Relaxed structures: TlZr on amorphous HfSiO4

The learned potential PET-MAD made the oxide and the electrode by melting and quenching. DFT then relaxed the atoms toward forces of 0.1 eV/Å.

A periodic stack of oxide and electrode (Hf19O76Si19Tl24Zr23), relaxed in r2SCAN:
161
Lattice="10.5 0 0 0 10.5 0 0 0 27.4967" pbc="T T T"
O 0.808 1.404 0.219
O 6.75 2.769 0.188
Si 9.828 2.153 0.376
O 1.805 9.417 0.362
O 5.591 9.579 0.518
Hf 10.202 8.643 1.008
Si 6.899 8.667 1.012
Hf 5.688 1.28 1.051
O 8.337 9.425 1.068
O 0.407 6.795 1.216
O 4.023 7.068 1.183
O 3.431 4.431 1.323
O 3.637 1.451 1.381
O 5.996 5.298 1.407
Si 4.44 5.63 1.747
Hf 1.93 0.372 1.847
O 9.22 2.265 1.858
O 8.949 5.049 1.918
Hf 7.295 3.947 2.04
O 0.056 10.163 2.348
O 6.967 0.773 2.394
Si 10.026 6.124 2.414
O 5.498 2.804 2.465
O 6.619 8.063 2.506
O 3.056 9.465 2.649
Hf 3.611 3.05 2.746
O 9.183 7.546 2.698
Hf 8.783 0.536 3.174
O 1.908 1.712 3.349
O 4.187 5.499 3.386
Si 7.845 7.987 3.581
O 0.336 5.807 3.768
O 7.116 4.362 3.968
Si 3.04 9.046 4.218
O 8.226 9.407 4.165
O 4.196 7.939 4.555
O 1.601 8.405 4.575
O 7.653 6.851 4.69
O 3.621 2.68 4.772
Si 4.152 6.323 4.814
O 9.156 1.398 4.896
Si 2.562 1.466 4.883
O 3.25 10.483 4.991
Si 6.987 5.441 5.146
Hf 1.002 6.714 5.422
O 5.465 5.802 5.591
O 2.784 5.944 5.578
O 1.376 1.56 5.932
Tl 5.888 2.135 6.429
O 7.72 4.887 6.483
Hf 10.036 1.528 6.645
O 10.103 6.017 6.65
O 9.959 3.452 7.12
Si 9.152 4.884 7.224
Tl 6.002 9.417 7.644
Tl 0.616 8.99 7.747
Tl 2.669 1.49 8.33
Tl 4.548 4.324 8.54
Tl 7.923 1.173 8.799
O 8.947 4.898 8.861
Zr 0.207 3.552 9.37
Zr 5.647 7.019 9.585
Tl 3.249 9.209 9.627
Tl 2.262 6.19 9.655
Zr 5.123 1.686 10.026
Zr 0.325 0.706 10.092
Tl 8.48 8.816 10.092
Zr 7.365 4.031 10.4
Zr 9.48 6.008 10.768
Tl 2.478 2.792 11.16
Zr 5.905 9.74 11.249
Zr 0.645 8.437 11.583
Zr 4.721 4.66 11.678
Zr 8.185 1.348 11.874
Zr 3.829 7.538 12.162
Zr 3.059 0.065 12.304
Zr 6.822 6.746 12.265
Zr 10.214 3.378 12.429
Zr 1.651 5.611 12.584
Zr 5.49 1.727 13.12
Tl 0.315 0.486 13.415
Zr 8.381 9.188 13.386
Zr 7.436 4.054 13.529
Zr 9.776 6.511 13.871
Tl 2.713 3.28 14.217
Zr 5.324 9.148 14.247
Zr 1.989 8.366 14.349
Zr 4.482 5.898 14.575
Zr 8.184 1.271 14.958
Tl 3.278 0.572 15.284
Tl 7.192 6.964 15.333
Tl 9.772 3.896 15.557
Tl 5.576 3.308 15.881
Tl 1.6 5.815 15.958
Tl 9.937 8.882 15.962
Tl 0.386 1.252 16.708
Tl 6.001 0.419 16.888
Tl 4.232 7.969 16.902
Tl 2.786 3.301 17.674
Tl 7.561 4.953 17.705
Tl 3.073 0.051 18.413
O 6.181 6.841 19.795
O 7.191 9.589 19.911
Si 6.948 8.066 20.46
O 4.706 0.791 21.146
O 8.368 7.552 21.116
O 2.997 6.426 21.167
O 5.652 4.48 21.328
Hf 4.94 6.365 21.448
O 10.196 9.526 21.428
Hf 6.468 0.041 21.475
O 0.396 6.993 21.539
O 5.859 8.418 21.686
Si 9.723 8.036 21.797
O 7.149 2.015 21.896
O 2.37 0.052 22.037
Si 1.693 6.189 22.09
Si 3.625 1.029 22.301
Si 6.524 3.569 22.3
O 1.287 4.651 22.251
O 0.145 1.92 22.532
O 3.105 2.525 22.503
O 8.034 4.181 22.607
Hf 0.64 10.475 22.841
O 7.713 9.969 22.955
Hf 8.876 2.537 23.207
O 4.759 6.286 23.395
O 9.531 8.206 23.517
Hf 1.653 3.285 23.597
O 1.94 6.759 23.63
O 4.397 0.561 23.711
O 5.827 3.328 23.741
Si 8.024 8.828 24.044
O 7.223 7.487 24.317
O 1.354 9.369 24.39
O 10.057 3.626 24.499
O 10.084 0.678 24.776
O 7.796 1.868 24.862
O 2.599 4.376 24.876
Hf 3.611 6.053 24.943
O 2.261 1.52 24.963
Hf 0.683 7.508 25.123
Si 3.809 0.932 25.177
O 7.994 9.694 25.433
Si 8.653 0.658 25.562
Hf 6.195 3.254 25.688
O 10.107 5.957 25.72
Si 9.488 4.484 25.791
O 7.841 4.679 25.753
O 5.211 4.982 25.912
Hf 6.609 6.513 25.902
O 4.863 7.532 25.967
O 4.877 1.741 26.088
O 3.373 10.155 26.097
Hf 1.256 10.479 26.1
O 2.36 7.295 26.168
O 10.377 8.863 26.459
O 8.892 1.065 27.079
O 9.86 3.572 27.084
Hf 3.725 8.433 27.342
O 7.2 7.456 27.464

A periodic stack of oxide and electrode (Hf19O76Si19Tl24Zr23), relaxed in r2SCAN:
161
Lattice="10.5 0 0 0 10.5 0 0 0 27.3756" pbc="T T T"
O 5.111 0.867 0.243
O 8.866 1.031 0.234
O 1.379 4.499 0.199
O 2.518 0 0.259
O 1.761 7.577 0.297
O 3.842 5.379 0.356
O 3.354 2.724 0.715
O 7.503 8.827 0.798
Si 2.79 4.286 0.897
Hf 5.713 9.5 0.896
Hf 1.184 9.388 1.098
O 9.873 3.128 1.447
Hf 8.589 7.325 1.417
Si 9.608 1.552 1.572
O 5.848 3.86 1.751
Hf 4.993 2.156 1.889
O 9.584 5.522 1.879
O 0.436 0.706 1.967
O 6.949 6.338 2.009
O 6.336 0.604 2.399
O 4.726 8.748 2.437
O 2.759 4.388 2.506
O 10.005 8.48 2.475
Si 6.441 5.011 2.768
O 8.716 1.485 2.947
O 2.397 9.834 3.04
Hf 9.598 4.164 3.382
Si 7.495 0.557 3.539
O 7.666 4.235 3.463
Si 3.726 9.023 3.629
O 4.265 2.033 3.718
O 7.981 9.524 3.768
O 1.068 2.86 3.911
Si 1.993 4.254 3.9
O 5.307 5.371 3.889
Hf 1.329 0.789 4.017
O 0.848 5.397 4.017
Si 9.493 8.939 3.987
O 3.153 7.722 4.404
O 10.366 10.165 4.559
O 4.426 9.95 4.789
O 7.001 1.248 4.897
O 9.483 7.639 4.931
O 3.093 4.337 5.062
Si 4.604 4.96 5.288
Hf 5.254 1.897 5.436
O 9.458 4.533 5.377
O 2.24 0.438 5.714
Hf 10.388 6.144 5.83
O 5.418 3.762 5.999
Si 3.145 7.325 6.001
O 4.382 6.281 6.213
Si 3.592 10.191 6.221
O 1.736 6.679 6.373
O 4.521 0.797 6.923
O 3.396 8.711 6.85
Tl 8.049 4.972 8.672
Tl 0.13 6.697 9.006
Tl 8.732 9.593 8.991
Tl 6.349 7.656 9.245
Zr 0.331 1.232 9.949
Tl 7.643 2.28 10.045
Tl 2.966 10.161 10.038
Tl 3.137 6.76 10.835
Tl 4.038 2.35 10.887
Tl 1.205 3.982 10.916
Zr 6.331 4.75 11.242
Zr 0.638 8.823 11.193
Tl 5.767 9.989 11.264
Tl 8.425 7.038 11.694
Zr 8.756 0.302 11.939
Zr 9.034 3.646 12.485
Zr 1.227 1.279 12.671
Zr 3.567 4.585 12.84
Zr 6.238 2.119 13.063
Tl 0.739 6.202 13.123
Tl 5.583 7.107 13.178
Zr 2.779 8.378 13.425
Tl 3.992 0.425 13.891
Zr 9.715 8.888 13.874
Zr 6.776 9.625 14.363
Zr 6.356 4.417 14.559
Zr 8.913 1.458 14.777
Zr 0.735 3.709 14.792
Zr 8.742 6.11 14.757
Zr 3.581 2.921 15.333
Zr 1.251 0.024 15.47
Tl 3.63 5.906 15.549
Zr 1.08 7.468 15.982
Zr 6.056 1.578 16.241
Zr 3.998 8.945 16.178
Tl 6.48 7.137 16.487
Tl 8.513 3.691 16.71
Zr 9.141 9.344 16.655
Tl 3.361 1.11 17.709
Tl 1.626 4.388 17.671
Zr 0.213 1.739 17.813
Tl 9.527 6.317 17.914
Tl 5.428 4.277 18.067
Zr 1.38 9.511 18.399
Tl 7.828 0.823 18.521
Tl 3.199 6.89 18.598
Tl 5.604 9.257 19.11
O 0.343 1.604 20.181
O 0.893 9.597 20.535
O 10.279 4.257 20.88
O 4.921 3.242 21.102
O 7.746 5.219 21.058
O 9.899 6.909 21.123
Si 0.566 2.918 21.236
O 2.182 3.017 21.314
Si 0.253 0.408 21.42
Si 9.281 5.445 21.471
Si 3.663 2.666 21.921
Hf 6.008 4.729 21.882
O 9.451 9.934 21.876
Hf 0.535 8.191 22.084
O 3.765 1.08 22.241
O 4.728 6.14 22.253
O 10.294 1.949 22.373
O 2.567 8.496 22.422
O 1.254 0.204 22.773
O 1.353 6.279 22.972
O 9.42 5.312 23.101
O 3.778 3.519 23.318
O 6.962 0.429 23.43
Hf 3.318 6.886 23.374
Hf 3.21 10.181 23.479
O 0.951 3.73 23.631
O 7.31 8.059 23.627
Hf 8.501 9.65 23.567
O 6.669 4.356 23.674
Si 0.376 5.213 23.805
O 10.182 8.381 23.982
O 4.635 8.494 24.002
Hf 0.716 1.85 24.343
Si 6.097 8.151 24.696
O 9.447 0.519 24.866
Si 6.303 0.555 24.889
O 4.69 0.724 24.887
Si 3.559 3.855 24.879
O 2.147 0.465 25.001
O 3.375 5.481 24.957
O 2.293 7.79 25.12
O 0.245 5.65 25.36
O 2.424 2.852 25.48
Hf 6.458 4.751 25.542
O 5.947 6.724 25.481
O 6.58 9.532 25.55
O 7.225 1.639 25.719
O 4.886 3.509 25.762
O 9.969 2.671 25.86
Hf 0.37 7.764 25.856
Si 8.828 1.502 26.056
Hf 3.419 1.28 26.51
O 8.023 4.395 26.596
Hf 3.397 7.002 26.69
O 10.475 9.344 26.956
O 9.436 6.798 27.075
O 4.596 8.441 27.055
Hf 9.909 4.722 27.289

A periodic stack of oxide and electrode (Hf19O76Si19Tl24Zr23), relaxed in r2SCAN:
161
Lattice="10.5 0 0 0 10.5 0 0 0 27.0293" pbc="T T T"
O 6.036 9.669 0.096
O 3.981 5.576 0.287
Hf 1.402 2.74 0.419
Hf 0.192 6.161 0.531
O 1.722 7.438 0.604
Si 2.602 8.777 0.805
O 10.051 2.166 0.881
O 8.56 9.722 0.922
O 6.268 7.163 1.134
Si 5.661 8.666 1.319
O 9.371 7.076 1.531
O 4.068 8.402 1.456
Hf 5.032 5.812 1.847
O 1.86 9.765 1.848
O 2.576 2.328 1.931
O 7.78 2.655 1.899
O 0.813 4.654 1.89
O 5.022 3.545 2.177
O 4.848 0.993 2.625
Hf 8.595 8.545 2.627
Si 3.943 2.303 2.711
Si 6.579 3.349 2.721
O 6.42 9.147 2.656
O 6.921 4.957 2.844
O 0.489 0.937 3.318
Hf 9.213 1.666 3.285
Si 1.088 9.944 3.274
O 3.957 6.295 3.376
O 10.364 8.913 3.413
Si 0.58 4.884 3.49
O 8.129 0.092 3.656
O 9.478 4.925 3.705
Hf 6.067 0.221 4.021
O 1.371 6.223 3.976
O 7.967 7.122 3.994
O 6.504 2.485 4.062
Si 8.007 5.538 4.072
O 3.659 2.653 4.278
O 1.194 3.648 4.377
O 2.133 9.834 4.506
Si 2.886 6.335 4.586
O 4.741 9.439 4.685
O 8.985 2.403 5.036
Si 2.6 3.494 5.178
O 7.434 4.759 5.35
Si 3.331 9.221 5.387
O 3.151 4.992 5.469
O 3.042 7.621 5.543
O 6.04 1.001 5.976
Hf 7.287 2.838 5.993
O 2.644 2.689 6.597
Tl 8.999 8.335 6.661
O 3.423 10.02 6.833
Hf 4.366 1.515 7.102
O 5.517 3.236 7.076
Tl 6.068 7.72 7.508
Tl 0.466 6.005 7.799
Tl 8.622 0.706 7.985
Tl 8.103 5.449 8.403
Zr 2.108 3.574 8.544
Tl 3.294 6.386 8.849
Zr 5.339 4.038 8.921
Zr 3.246 9.513 8.929
Tl 0.976 0.922 9.036
Zr 0.167 8.648 9.334
Tl 6.124 10.297 9.658
Zr 9.453 2.977 9.891
Zr 3.856 1.838 10.314
Zr 8.119 7.985 10.599
Zr 5.531 7.206 10.735
Zr 10.433 5.74 10.933
Tl 7.345 4.866 11.188
Zr 8.808 0.36 11.318
Tl 2.387 7.814 11.448
Zr 6.402 2.126 11.665
Tl 1.558 3.414 11.697
Zr 4.171 4.785 11.77
Zr 1.546 0.391 11.966
Zr 4.674 10.019 12.292
Zr 10.237 8.337 12.63
Zr 9.288 2.996 13.013
Zr 8.44 6.175 13.539
Zr 7.102 8.713 13.461
Zr 3.879 2.043 13.56
Tl 4.345 7.07 13.748
Zr 1.058 5.838 13.868
Tl 9.816 0.195 14.322
Tl 6.413 3.914 14.281
Zr 6.954 1.023 14.415
Zr 2.075 9.17 14.44
Tl 1.343 2.625 14.876
Tl 4.69 9.861 15.542
Zr 9.83 7.874 15.619
Tl 3.875 4.476 15.809
Tl 9.506 4.512 15.939
Tl 6.907 6.444 16.482
Tl 2.007 6.902 16.823
Tl 7.555 9.51 16.751
Tl 9.383 1.695 17.213
Tl 1.486 10.373 17.182
Tl 4.549 6.186 18.625
O 1.587 5.275 20.235
O 0.855 8.272 20.224
Si 0.94 6.694 20.679
O 9.871 6.298 20.804
O 9.085 9.633 20.822
O 6.401 9.996 20.772
O 3.676 0.339 20.915
O 1.036 0.154 21.315
O 2.296 2.565 21.318
O 6.7 4.807 21.293
Si 0.127 9.305 21.296
O 4.503 8.398 21.532
Si 7.671 9.244 21.492
Si 4.914 9.95 21.492
Si 2.379 0.997 21.657
O 7.474 7.639 21.745
Hf 8.303 5.739 21.8
Hf 1.919 4.397 22.056
O 1.908 6.843 22.062
O 3.781 5.084 22.152
O 9.044 4.007 22.645
Hf 5.514 4.347 22.805
O 10.465 8.592 22.754
O 8.54 1.281 22.923
O 5.102 0.065 22.993
Hf 3.919 7.178 22.966
O 6.293 2.593 23.139
O 7.477 9.585 23.103
O 0.436 2.379 23.21
Si 9.328 2.568 23.314
O 2.554 0.934 23.373
O 0.59 5.361 23.462
O 5.692 6.249 23.482
O 2.602 8.767 23.684
O 8.267 6.193 23.847
Hf 6.792 0.911 23.905
Hf 1.056 7.402 23.936
O 2.512 3.519 24.011
Hf 6.975 7.82 24.016
Si 1.717 2.126 24.196
O 5.071 8.444 24.451
O 2.831 6.429 24.566
Hf 3.796 9.981 24.725
Hf 9.596 5.052 24.787
O 9.078 2.979 24.901
O 4.948 4.035 24.876
O 5.034 1.227 25.232
O 10.44 6.772 25.546
O 7.804 8.588 25.603
O 1.385 1.676 25.682
Hf 3.17 4.838 25.695
O 7.783 0.752 25.849
Si 5.022 2.723 25.912
O 1.277 4.474 26.373
O 2.932 9.546 26.436
O 3.578 2.938 26.624
O 6.399 2.978 26.707
Si 7.628 9.811 26.662
O 9.077 4.69 26.754
Hf 8.406 2.754 26.877

A periodic stack of oxide and electrode (Hf19O76Si19Tl24Zr23), relaxed in r2SCAN:
161
Lattice="10.5 0 0 0 10.5 0 0 0 26.9646" pbc="T T T"
O 9.059 2.748 0.073
O 3.589 3.98 0.109
Si 0.083 2.382 0.418
O 9.41 7.156 0.396
O 3.268 0.344 0.538
O 0.169 0.763 0.616
O 6.382 3.111 0.646
Hf 4.621 2.223 0.669
O 1.492 5.522 0.932
Si 7.909 3.348 1.036
Hf 0.627 7.269 1.189
O 8.222 4.887 1.268
O 6.769 8.079 1.26
O 9.38 9.338 1.633
O 1.44 9.31 1.818
O 0.523 3.002 1.879
Si 2.996 10.001 1.914
Si 0.084 10.332 1.944
O 5.773 0.916 2.016
O 3.697 5.968 2.014
Hf 8.181 6.66 2.094
O 4.122 8.891 2.09
Hf 2.386 4.176 2.249
O 3.506 2.648 2.257
O 8.155 2.382 2.45
O 10.08 6.672 2.91
Si 6.757 1.65 3.067
O 2.854 0.397 3.236
O 0.018 0.617 3.329
Hf 5.74 8.973 3.267
O 7.27 5.64 3.566
Si 3.72 6.353 3.612
O 7.723 8.212 3.686
Hf 10.142 2.721 3.832
O 1.083 4.334 3.883
O 2.228 7.025 3.905
O 7.236 0.345 3.969
O 4.979 7.265 4.002
O 6.192 2.751 4.064
O 3.535 4.805 4.18
Si 3.509 0.41 4.736
O 9.138 4.204 4.74
Hf 0.56 6.418 4.733
O 4.849 10.02 4.666
Si 7.917 5.241 4.949
O 10.228 8.613 4.931
Si 8.625 8.254 5.032
O 1.032 2.104 5.163
O 3.776 1.934 5.264
O 9.158 1.251 5.409
Si 7.735 0.49 5.549
O 8.744 6.652 5.527
Hf 0.471 0.083 5.595
Hf 2.347 3.628 5.565
O 2.374 10.197 5.664
Hf 5.557 3.012 5.952
O 7.974 9.417 5.984
O 6.86 4.732 6.077
O 1.18 5.216 6.239
O 6.683 1.306 6.476
O 3.968 3.986 6.713
Tl 4.14 7.086 7.13
Zr 1.3 5.81 8.214
Zr 7.003 5.05 8.275
Tl 0.641 1.004 8.465
Zr 6.444 1.721 8.735
Zr 2.299 8.985 8.651
Zr 4.113 3.74 8.793
Tl 6.122 9.197 8.862
Tl 9.055 3.121 9.106
Tl 9.992 8.079 9.327
Zr 4.781 6.407 9.867
Tl 3.572 1.075 10.135
Zr 8.659 0.174 10.399
Zr 1.293 3.504 10.417
Zr 9.662 5.47 10.944
Zr 2.004 6.771 10.903
Zr 7.412 7.33 10.871
Zr 4.228 8.896 11.204
Zr 6.55 4.327 11.278
Zr 1.133 10.142 11.43
Zr 6.209 1.129 11.912
Zr 3.788 3.437 12.09
Zr 8.932 2.821 12.295
Tl 10.017 7.97 12.692
Zr 5.009 6.253 12.952
Tl 1.249 2.025 13.214
Zr 0.894 5.082 13.314
Tl 6.502 8.881 13.253
Zr 3.874 0.344 13.487
Zr 9.006 0.219 13.63
Zr 8.144 5.763 13.643
Tl 2.555 7.997 13.618
Zr 6.181 3.325 14.082
Tl 3.302 4.871 15.041
Tl 9.368 3.362 15.144
Tl 1.102 10.138 15.283
Tl 6.535 0.701 15.466
Tl 8.331 8.35 15.735
Tl 3.304 1.925 15.944
Tl 6.052 5.875 15.872
Tl 0.599 6.846 15.925
Tl 4.396 8.889 15.982
Tl 1.258 3.939 17.538
Tl 8.655 5.359 17.589
Tl 5.482 3.382 17.889
Tl 3.417 6.441 17.867
Tl 6.329 7.704 18.507
O 10.444 8.614 19.974
O 8.182 10.064 20.479
O 6.596 1.636 20.603
O 4.689 3.466 20.727
Si 9.648 9.673 20.947
O 0.41 6.207 21.308
Si 0.536 7.777 21.282
Si 7.013 0.278 21.368
Si 6.042 2.932 21.42
O 5.757 9.733 21.449
O 0.068 0.344 21.514
O 1.628 3.583 21.473
O 7.215 4.013 21.692
O 1.797 8.552 21.877
O 3.028 1.021 22.129
Hf 3.334 2.977 22.176
O 9.695 8.472 22.204
O 3.157 5.414 22.548
Hf 1.107 4.974 22.734
O 4.547 7.71 22.749
Hf 1.597 10.427 22.723
Si 5.65 8.893 22.838
O 7.525 0.598 22.866
O 5.469 2.519 22.932
O 7.09 8.249 23.124
Si 4.198 6.272 23.404
Hf 7.216 4.524 23.596
O 8.647 5.823 23.825
O 0.054 3.701 23.896
O 5.504 5.479 23.857
Hf 8.784 7.737 23.939
O 5.19 9.972 24.003
O 2.545 3.384 24.063
O 0.823 6.86 24.071
O 1.097 1.141 24.251
Hf 6.592 1.296 24.509
O 2.371 9.181 24.497
Si 1.142 2.72 24.592
O 7.412 3.028 24.794
O 3.341 6.644 24.825
Si 1.946 7.633 24.893
O 9.733 8.978 25.214
Hf 3.894 10.124 25.575
O 4.803 1.409 25.706
O 7.345 7.876 25.757
O 7.488 0.254 25.985
O 1.081 2.845 26.233
O 4.865 8.706 26.418
O 1.931 7.618 26.536
Hf 8.549 9.287 26.676
O 5.437 6.225 26.818
Si 6.072 7.684 26.754
Hf 3.491 5.88 26.91

A periodic stack of oxide and electrode (Hf19O76Si19Tl24Zr23), relaxed in r2SCAN:
161
Lattice="10.5 0 0 0 10.5 0 0 0 27.8241" pbc="T T T"
O 1.479 9.426 0.043
O 9.921 2.617 0.264
O 4.171 8.055 0.35
O 6.661 4.78 0.922
O 9.279 10.23 0.931
Si 5.47 3.67 1.031
O 4.013 4.436 1.272
Hf 0.534 6.451 1.398
O 9.357 5.367 1.613
O 2.625 6.389 1.635
O 7.536 7.264 1.585
Si 1.451 9.519 1.658
Hf 9.725 1.518 1.816
Si 4.345 8.577 1.947
Hf 7.547 9.332 1.941
O 5.601 9.577 2.057
O 0.404 8.375 2.152
O 0.965 0.464 2.265
O 5.751 2.788 2.339
O 1.407 4.253 2.262
O 2.926 9.294 2.294
Si 2.862 4.945 2.358
O 7.823 1.093 2.538
Hf 7.529 5.63 2.946
O 4.628 7.336 2.924
O 8.093 3.594 3.214
Si 7.022 2.343 3.267
O 0.732 6.353 3.482
O 10.428 2.361 3.583
O 8.388 8.783 3.599
Hf 10.387 4.494 3.753
O 3.41 4.979 3.898
O 3.207 1.364 4.151
O 8.964 5.926 4.245
Hf 1.293 1.079 4.339
O 6.203 5.593 4.333
Hf 10.007 7.867 4.271
O 6.368 1.945 4.67
Hf 4.712 6.712 4.796
O 0.53 9.71 4.752
O 1.224 4.236 5.222
Hf 4.562 1.766 5.478
Si 2.772 4.59 5.455
O 4.847 8.522 5.498
O 3.657 3.401 6.049
O 3.309 5.96 6.175
O 9.976 7.713 6.18
O 2.408 9.089 6.263
O 1.182 1.002 6.352
Si 0.911 9.755 6.464
Si 3.965 9.248 6.649
O 4.365 0.31 6.725
Tl 7.031 5.959 8.029
O 4.249 8.449 8.04
Zr 9.617 8.423 8.02
Tl 7.951 0.38 8.137
Zr 0.229 1.119 8.367
Zr 3.947 6.349 8.401
Tl 0.8 3.862 9.054
Zr 6.103 8.653 9.078
Zr 8.141 3.322 9.172
Tl 1.213 6.849 9.319
Tl 4.809 3.872 9.796
Tl 5.679 1.156 9.935
Tl 1.026 9.748 10.396
Zr 9.104 5.795 10.515
Zr 2.387 1.848 10.872
Zr 6.04 6.311 11.045
Zr 8.444 8.49 10.962
Zr 8.777 0.934 11.281
Tl 3.553 7.776 11.417
Zr 2.483 4.954 11.525
Zr 10.279 3.351 11.867
Zr 7.204 3.509 12.12
Zr 5.987 9.675 12.157
Zr 0.535 7.455 12.468
Tl 4.65 1.902 12.828
Zr 0.553 0.222 13.163
Zr 7.765 6.486 13.288
Zr 3.009 9.847 13.5
Zr 4.837 4.824 13.628
Tl 8.53 9.397 13.872
Zr 2.015 2.951 13.972
Zr 9.205 2.05 14.401
Zr 10.169 5.168 14.369
Tl 2.448 6.188 14.622
Tl 5.288 7.855 14.575
Tl 6.24 0.634 15.105
Tl 7.337 4.108 15.306
Zr 0.45 8.365 15.469
Tl 1.843 0.669 16.055
Tl 4.307 2.798 16.15
Tl 8.387 6.904 16.337
Tl 0.212 3.281 16.805
Tl 3.235 8.454 16.89
Tl 9.293 10.442 16.931
Tl 5.232 5.787 17.209
Tl 0.971 6.108 17.573
Tl 7.101 2.19 17.878
Tl 6.457 8.975 18.043
O 9.831 9.463 20.51
O 5.139 5.735 20.8
O 7.874 7.426 20.811
O 1.797 1.113 21.173
Si 9.208 8.204 21.315
Hf 10.472 0.545 21.538
O 3.641 3.026 21.55
O 9.342 2.139 21.641
O 10.348 7.099 21.61
O 7.746 4.347 21.689
Hf 6.817 6.05 21.814
Hf 3.787 4.933 21.93
O 2.083 5.828 21.897
Si 2.975 1.67 22.131
O 10.335 4.493 22.223
Si 9.019 3.568 22.312
O 4.104 0.551 22.45
Si 0.567 5.923 22.431
O 8.829 8.949 22.752
O 6.221 8.96 23.175
O 0.347 0.039 23.36
O 5.161 5.67 23.353
O 6.857 1.366 23.632
O 2.31 2.019 23.599
O 7.625 6.762 23.558
Si 7.632 8.354 23.647
Hf 5.358 0.115 23.85
O 8.633 3.314 23.916
O 0.577 6.23 24.026
O 3.388 4.235 24.162
Si 7.261 2.614 24.566
O 6.055 3.696 24.72
Si 4.881 4.795 24.702
Si 2.355 3.079 24.797
Si 0.677 10.197 24.87
O 0.861 3.51 25.156
O 7.812 8.907 25.236
O 2.257 10.199 25.183
O 4.912 1.205 25.433
O 0.095 8.71 25.37
O 5.159 9.091 25.76
O 10.234 0.588 25.914
Hf 0.513 6.722 25.875
O 7.876 2.286 26.021
O 2.483 7.476 26.113
O 3.012 2.711 26.235
Hf 9.7 3.095 26.186
O 4.564 5.397 26.153
Si 6.566 8.547 26.339
O 9.3 5.07 26.425
O 6.737 6.989 26.653
Hf 3.232 9.424 26.703
Si 4.259 1.802 26.76
Hf 9.332 9.489 26.9
O 1.373 5.657 27.418
Hf 3.338 6.262 27.45
O 9.712 7.473 27.474
O 7.303 9.386 27.538
O 5.295 2.766 27.556
O 3.751 0.578 27.668
Hf 8.083 6.023 27.763
